Relaxed surfaces of VNaO3 (C2/c)

Miller indices refer to the conventional cell with roughly a = 10.5 Å, b = 9.4 Å, c = 5.9 Å, beta = 108.5°. A slab's termination, or an adsorbate's site, needn't be the most stable one. Unless it was free, the lattice is the bulk crystal's, which may come from another functional.

A (110) slab (8 Na, 24 O and 8 V atoms), relaxed in r2SCAN:
40
Lattice="5.8778 0 0 1.785 6.8709 0 0 0 28.1623" pbc="T T F"
O 0.56 1.252 7.461
Na 7.361 6.02 7.836
O 6.454 3.901 8.027
V 0.629 2.368 8.634
O 5.442 6.808 8.805
Na 4.774 4.747 9.555
O 2.113 2.172 9.657
O 5.052 2.233 9.708
V 3.591 1.184 9.869
O 2.532 5.764 9.915
O 3.474 0.58 11.392
V 2.298 5.276 11.459
O 6.614 4.369 11.594
O 3.71 4.22 11.813
Na 1.466 1.806 12.082
O 2.294 6.573 12.474
V 5.246 4.147 12.751
O 5.435 2.659 13.398
Na 4.418 0.566 13.486
O 5.254 5.29 13.936
O 2.409 1.581 14.226
Na 3.244 6.305 14.677
O 2.228 4.212 14.765
V 2.417 2.724 15.412
O 5.369 0.298 15.688
Na 6.197 5.065 16.081
O 3.953 2.651 16.35
O 1.049 2.501 16.568
V 5.365 1.595 16.704
O 4.188 6.291 16.77
O 5.13 1.107 18.247
V 4.072 5.687 18.293
O 2.611 4.638 18.454
O 5.549 4.699 18.506
Na 2.889 2.123 18.607
O 2.221 0.063 19.357
V 7.034 4.503 19.528
O 1.209 2.97 20.136
Na 0.302 0.851 20.326
O 7.102 5.619 20.701

A (20-1) slab (12 Na, 36 O and 12 V atoms), relaxed in r2SCAN:
60
Lattice="7.9975 0 0 -2.4469 7.614 0 0 0 27.6598" pbc="T T F"
O -0.942 6.857 6.424
O 2.771 3.009 7.448
V -0.951 7.033 8.003
Na 0.906 4.111 8.083
O 5.157 1.999 8.17
V 3.563 2.096 8.531
O -0.062 0.194 8.603
O 2.922 0.398 8.596
Na 3.154 7.345 8.567
O -0.765 5.543 8.736
O 2.26 5.435 9.626
O 0.332 2.688 9.819
V -0.037 1.118 10.132
Na 6.274 3.885 10.127
O 3.468 2.924 10.161
Na 0.403 6.545 10.579
V 3.135 4.561 10.742
O 6.306 1.073 10.827
O 4.574 5.312 10.963
O 1.074 0.437 11.148
O -0.486 4.92 11.97
O 1.634 7.613 12.121
O 2.273 4.392 12.315
V 5.453 0.847 12.396
Na 2.377 1.628 12.684
Na 5.783 6.362 12.662
V 0.626 4.299 13.018
O 4.913 2.411 13.087
O 0.317 2.716 13.285
O 6.406 0.021 13.453
O -0.856 7.593 14.207
O 5.234 4.898 14.374
V 4.925 3.315 14.642
O 0.638 5.203 14.573
Na -0.232 1.252 14.997
Na 3.174 5.986 14.976
O 3.277 3.222 15.345
V 0.098 6.767 15.264
O 3.916 0.001 15.539
O 6.036 2.694 15.69
O 4.476 7.177 16.512
O 0.976 2.302 16.697
O -0.755 6.541 16.833
V 2.416 3.053 16.917
Na 5.148 1.069 17.081
Na -0.723 3.729 17.533
O 2.083 4.69 17.499
V 5.588 6.496 17.528
O 5.218 4.926 17.841
O 3.29 2.179 18.034
O 6.316 2.071 18.924
Na 2.397 0.269 19.093
V 1.987 5.518 19.129
O 2.629 7.216 19.064
O -2.385 7.42 19.056
O 0.393 5.615 19.489
Na 4.644 3.503 19.577
V 6.502 0.581 19.656
O 2.779 4.605 20.212
O 6.493 0.757 21.236

A (11-1) slab (12 Na, 36 O and 12 V atoms), relaxed in r2SCAN with the first 26 atoms held:
60
Lattice="7.099 0 0 -0.6322 7.9725 0 0 0 29.1686" pbc="T T F"
V -0.115 5.613 11.578
O 5.762 4.537 11.837
Na 3.475 5.066 11.97
Na 0.668 0.734 12.304
O 5.48 1.264 12.437
V 4.258 0.187 12.696
O 0.523 6.271 13.124
O 0.976 2.859 13.518
O 4.193 6.858 13.505
O 2.915 0.952 13.624
Na 5.802 3.179 13.791
O 3.489 3.73 13.904
V 2.396 2.549 14.264
V 0.269 6.152 14.905
O 6.275 4.971 15.264
Na 3.963 5.522 15.377
O -0.25 7.749 15.544
O 5.571 1.842 15.664
O 1.689 5.842 15.651
O 2.142 2.43 16.045
V 6.138 0.541 16.472
O 4.284 7.437 16.731
Na 1.997 7.967 16.864
Na 6.289 3.634 17.198
O 4.002 4.164 17.332
V 2.78 3.088 17.59
O 4.023 5.134 6.665
V 4.046 4.502 8.131
Na 0.527 5.138 8.169
O 2.454 3.544 8.435
O 5.543 3.839 8.442
O 1.611 7.34 8.626
Na 0.048 0.303 8.884
O 4.723 0.598 8.941
O 3.872 5.818 9.339
V 3.059 7.392 9.441
V 1.885 3.203 10.085
O 0.73 2.01 10.192
Na 5.434 2.528 10.405
O 1.184 4.78 10.627
O 6.442 6.896 10.72
O 3.184 2.874 11.02
O 2.816 7.555 11.219
O 6.948 1.146 17.949
O 6.581 5.827 18.149
O 3.322 1.805 18.448
O 1.481 3.921 18.541
Na 4.33 6.173 18.763
O 1.935 6.691 18.976
V 0.78 5.498 19.084
V 6.705 1.309 19.727
O 5.892 2.883 19.829
O 5.673 0.13 20.227
Na 3.249 0.425 20.284
O 1.055 1.361 20.543
O 4.221 4.862 20.727
O 0.211 5.157 20.734
Na 2.138 3.563 21
V 5.718 4.199 21.038
O 5.741 3.567 22.504

A (010) slab (12 Na, 36 O and 12 V atoms), relaxed in r2SCAN:
60
Lattice="5.8778 0 0 -2.3078 10.0027 0 0 0 28.9294" pbc="T T F"
O 2.171 3.663 7.541
O 4.338 6.34 7.541
Na 0.316 5.001 8.02
O 2.56 1.359 8.848
O -1.929 8.644 8.848
Na 4.408 0 8.969
V 2.493 2.996 8.981
V 4.015 7.007 8.981
O 4.09 3.602 9.638
O 2.419 6.4 9.638
O 1.096 3.538 10.01
O -0.465 6.465 10.01
Na 1.469 0 10.504
O 5.372 1.29 10.643
O 1.137 8.713 10.643
V -0.466 2.944 10.66
V 1.097 7.059 10.66
Na 3.254 5.001 11.825
O 2.421 1.406 12.124
O -1.79 8.597 12.124
O -0.71 3.515 12.173
O 1.341 6.488 12.173
Na 4.408 0 12.399
O 2.289 3.707 13.515
O 4.22 6.295 13.515
V 2.306 2.06 13.618
V -1.675 7.943 13.618
Na 0.316 5.001 13.653
O 0.814 1.461 14.431
O -0.183 8.542 14.431
O 3.753 1.461 14.498
O 2.756 8.542 14.498
V 5.245 2.06 15.311
Na 3.254 5.001 15.276
V 1.264 7.943 15.311
O -0.65 3.707 15.415
O 1.281 6.295 15.415
Na 1.469 0 16.53
O 5.36 1.406 16.805
O 2.229 3.515 16.757
O 4.28 6.488 16.757
O 1.149 8.597 16.805
Na 0.316 5.001 17.105
O 2.433 1.29 18.287
V 2.473 2.944 18.269
V 4.036 7.059 18.269
O -1.802 8.713 18.287
Na 4.408 0 18.426
O 4.035 3.538 18.919
O 2.474 6.465 18.919
O 1.151 3.602 19.292
O -0.52 6.4 19.292
V -0.445 2.996 19.948
V 1.076 7.007 19.948
Na 1.469 0 19.961
O 5.499 1.359 20.081
O 1.01 8.644 20.081
Na 3.254 5.001 20.909
O -0.768 3.663 21.389
O 1.399 6.34 21.389

A (110) slab (8 Na, 24 O and 8 V atoms), relaxed in r2SCAN:
40
Lattice="5.8778 0 0 1.785 6.8709 0 0 0 29.9805" pbc="T T F"
O 2.265 5.966 7.44
V 2.244 5.375 8.914
O 6.659 4.3 9.148
O 3.711 4.348 9.178
Na 1.294 1.933 9.697
O 2.236 6.663 9.992
V 5.184 4.2 10.146
O 5.247 2.702 10.831
Na 4.445 0.581 11.09
O 5.218 5.381 11.313
O 2.409 1.576 11.715
Na 3.221 6.292 12.122
O 2.286 4.19 12.322
V 2.411 2.688 12.943
O 5.362 0.241 13.191
Na 6.149 4.993 13.447
O 3.9 2.563 13.95
O 0.962 2.522 13.992
V 5.351 1.534 14.214
O 4.21 6.26 14.221
O 5.238 1.021 15.759
V 4.097 5.747 15.767
O 5.547 4.718 16.031
O 2.608 4.759 15.988
Na 3.299 2.288 16.534
O 2.301 0.169 16.79
V 7.037 4.593 17.038
O 1.284 3.091 17.659
Na 0.349 0.989 17.859
O 7.038 5.705 18.266
O 4.23 1.9 18.668
Na 5.003 6.7 18.89
O 4.201 4.579 19.149
V 4.264 3.081 19.835
O 1.334 0.618 19.989
Na 2.276 5.348 20.283
O 5.737 2.933 20.802
O 2.789 2.981 20.832
V 1.326 1.906 21.067
O 1.305 1.315 22.541

A (31-1) slab (16 Na, 48 O and 16 V atoms), relaxed in r2SCAN:
80
Lattice="7.9975 0 0 -2.5426 10.8105 0 0 0 30.7909" pbc="T T F"
O -0.788 10.482 7.61
V 1.977 0.348 9.032
O 3.257 1.645 9.026
O 2.384 8.861 9.404
Na 4.139 10.284 9.449
O 0.516 0.97 9.592
O -0.089 9.921 10.293
Na 7.136 2.629 10.408
V 4.123 2.055 10.508
O 4.838 3.706 10.508
O 5.426 1.052 10.639
O 4.485 6.5 10.6
V 1.326 8.825 10.628
O 0.697 7.327 10.833
Na -1.581 7.787 11.113
V 4.714 5.203 11.53
O 4.953 9.561 11.57
Na 1.142 0.4 11.839
O 3.083 1.847 11.79
O 2.193 9.229 12.206
O 6.305 5.543 12.313
O -0.109 2.231 12.542
O 3.498 5.083 12.655
Na 1.816 3.535 12.81
V 3.846 9.463 12.801
Na 2.176 6.859 13.461
O 4.203 8.164 13.731
O 6.418 0.152 13.82
Na 3.861 0.94 13.839
V 6.914 1.866 13.839
O 5.527 2.721 13.757
V -0.86 5.938 13.84
O -0.37 7.675 13.765
O -0.724 10.454 13.816
O 0.523 5.065 13.934
O 2.527 2.651 14.825
V -0.378 9.167 14.763
Na 4.257 4.281 14.897
O 6.159 5.644 15.133
O -0.237 2.202 15.384
O 1.264 9.508 15.407
O 2.865 6.066 15.658
Na 4.767 7.429 15.894
V 1.405 2.543 16.028
O -1.5 9.059 15.966
O 0.504 6.645 16.857
O 5.149 0.748 16.971
O 1.75 1.256 16.975
O 1.397 4.035 17.026
V 1.887 5.772 16.951
O 3.497 8.989 17.034
V 2.111 9.844 16.952
Na 5.163 10.77 16.952
O 4.821 3.546 17.06
Na 6.848 4.851 17.33
V 5.178 2.247 17.99
Na -0.789 8.175 17.981
O 5.526 6.627 18.136
O 1.135 9.479 18.249
O 2.719 6.167 18.478
O 6.831 2.481 18.584
Na 2.427 0.5 18.952
O -2.057 9.863 19.001
O 4.071 2.149 19.221
V 4.31 6.507 19.261
Na 2.607 3.923 19.678
O 0.329 4.382 19.958
V -0.299 2.885 20.163
O 4.539 5.21 20.191
O 3.598 10.658 20.152
O 4.186 8.004 20.283
V 4.901 9.655 20.283
Na 1.888 9.081 20.383
O 1.116 1.789 20.498
O 0.51 10.74 21.198
Na 4.885 1.426 21.342
O 6.64 2.849 21.387
V 1.592 0.552 21.758
O -2.231 10.065 21.765
O 1.814 1.228 23.181

A (111) slab (12 Na, 36 O and 12 V atoms), relaxed in r2SCAN:
60
Lattice="7.099 0 0 -2.3237 10.0264 0 0 0 27.3208" pbc="T T F"
O 3.466 3.957 7.49
Na 2.285 7.582 7.784
O 0.812 5.988 8.385
O 3.307 9.557 8.457
V 3.637 3.457 8.996
Na -1.502 9.604 9.1
O 3.925 1.695 9.206
O 0.802 9.1 9.264
V 4.452 0.026 9.5
O 4.911 4.202 9.702
V 1.513 5.769 9.85
O 2.935 6.654 9.851
O 2.086 3.902 10.055
O 0.584 1.514 10.157
Na 5.253 6.325 10.376
O 0.44 6.289 11.043
V 1.308 2.593 11.121
O -1.83 8.577 11.18
O 2.668 9.796 11.21
Na 5.028 3.163 11.745
Na 0.497 8.442 11.835
O 2.61 1.799 12.061
O 0.175 3.225 12.133
V 4.034 9.087 12.16
O 4.859 5.376 12.525
Na 0.065 5.387 13.064
O 6.932 0.147 13.236
O 3.434 7.738 13.184
O 2.343 5.159 13.429
V 3.737 6.004 13.549
V 3.148 1.599 13.772
O 4.542 2.444 13.892
O -0.047 7.457 14.084
O 1.127 9.892 14.137
Na -0.279 2.217 14.257
O 2.026 2.228 14.795
O -0.389 4.378 15.188
V 0.527 8.543 15.161
O 4.276 5.804 15.259
Na 4.065 9.188 15.486
Na 1.857 4.441 15.576
O 1.894 7.834 16.111
O -0.707 9.053 16.141
V 5.578 5.011 16.2
O 6.445 1.315 16.278
Na 1.632 1.279 16.945
O -0.798 6.089 17.164
O 4.8 3.701 17.266
O 3.951 0.95 17.47
V 5.372 1.835 17.47
O 1.974 3.402 17.618
V 2.433 7.578 17.821
O 2.96 5.909 18.115
O 3.759 8.53 18.057
Na -1.035 8.026 18.22
V 3.248 4.147 18.325
O 6.073 1.616 18.936
O 1.255 8.073 18.864
Na 4.6 0.022 19.537
O 3.42 3.647 19.831

A (130) slab (16 Na, 48 O and 16 V atoms), relaxed in r2SCAN:
80
Lattice="5.8778 0 0 -0.5228 15.7263 0 0 0 30.4179" pbc="T T F"
O -0.043 12.877 7.5
V -0.223 13.045 9.069
O -0.277 14.656 9.458
O 2.052 4.207 9.647
O 4.102 12.221 9.625
Na 4.301 0.198 9.819
O 1.134 12.19 9.977
O 2.516 1.626 10.171
Na 0.012 5.136 10.337
O 4.278 6.836 10.451
V 2.716 12.617 10.667
V 2.475 3.139 10.794
O 2.784 14.234 11.045
Na 5.008 10.698 11.286
Na 0.856 15.486 11.313
O 4.143 3.536 11.478
O 5.321 0.999 11.853
O 1.128 3.293 12.01
V 4.159 7.068 12.045
O 2.985 11.714 12.025
V 5.397 2.571 12.353
O 4.151 8.699 12.376
O 2.671 6.243 12.68
O 5.632 6.246 12.683
O -0.008 13.691 12.662
Na 2.213 9.916 13.128
Na 3.818 14.889 13.065
O 2.387 0.588 13.286
O 0.164 11.078 13.296
V 1.216 6.544 13.677
V 0.156 12.631 13.889
O 5.065 2.69 13.952
Na 3.181 4.142 14.113
O 1.208 8.105 14.225
Na 5.096 9.33 14.586
O 1.664 12.948 14.816
V 2.253 0.775 14.9
O 1.278 5.482 14.922
O 4.609 12.912 14.939
O 3.145 10.517 15.138
O 2.21 2.387 15.279
O 4.077 7.422 15.496
V 3.102 12.129 15.518
O 0.223 15.718 15.479
O 3.168 15.682 15.602
Na 0.259 3.573 15.832
O 4.147 4.799 16.193
Na 2.174 8.761 16.305
V 5.199 0.273 16.529
O 0.29 10.213 16.466
V 4.139 6.36 16.74
O 5.191 1.825 17.122
O 2.968 12.316 17.132
Na 3.142 2.988 17.29
Na 1.014 13.741 17.353
O 2.684 6.66 17.738
O 5.601 6.657 17.735
O 4.84 14.939 17.756
O 1.204 4.205 18.042
V -0.042 10.333 18.065
O 2.37 1.19 18.393
V 1.196 5.835 18.373
O 4.227 9.611 18.408
O 0.034 11.905 18.565
O 1.211 9.367 18.94
Na 0.347 2.205 19.132
Na 3.976 13.144 19.105
O 2.048 14.396 19.373
V 2.88 9.764 19.624
V 2.639 0.287 19.751
O 1.077 6.067 19.967
Na 5.343 7.768 20.081
O 2.839 11.278 20.247
O 4.221 0.713 20.441
Na 1.054 12.706 20.599
O 1.253 0.683 20.793
O 3.303 8.697 20.771
O 5.109 13.974 20.96
V 5.055 15.585 21.349
O 5.398 0.027 22.918
